Relaxed crystal structures

CoTh3Te2 (C2/m), relaxed in r2SCAN:
{"group": "C2/m", "cell": {"a": 7.445, "b": 12.897, "c": 7.879, "beta": 108.57}, "sites": [["Co", "4g", 0, 0.332, 0], ["Th", "4i", 0.3067, 0, 0.8008], ["Th", "8j", 0.2433, 0.3126, 0.7986], ["Te", "2a", 0, 0, 0], ["Te", "2d", 0, 0.5, 0.5], ["Te", "4h", 0, 0.1535, 0.5]]}

CoTh3Te2 (Cmcm), relaxed in r2SCAN:
{"group": "Cmcm", "cell": {"a": 3.841, "b": 42.864, "c": 3.898}, "sites": [["Th", "4c", 0, 0.0345, 0.25], ["Th", "4c", 0, 0.1269, 0.25], ["Th", "4c", 0, 0.2191, 0.25], ["Co", "4c", 0, 0.4776, 0.25], ["Te", "4c", 0, 0.4159, 0.25], ["Te", "4c", 0, 0.3288, 0.25]]}
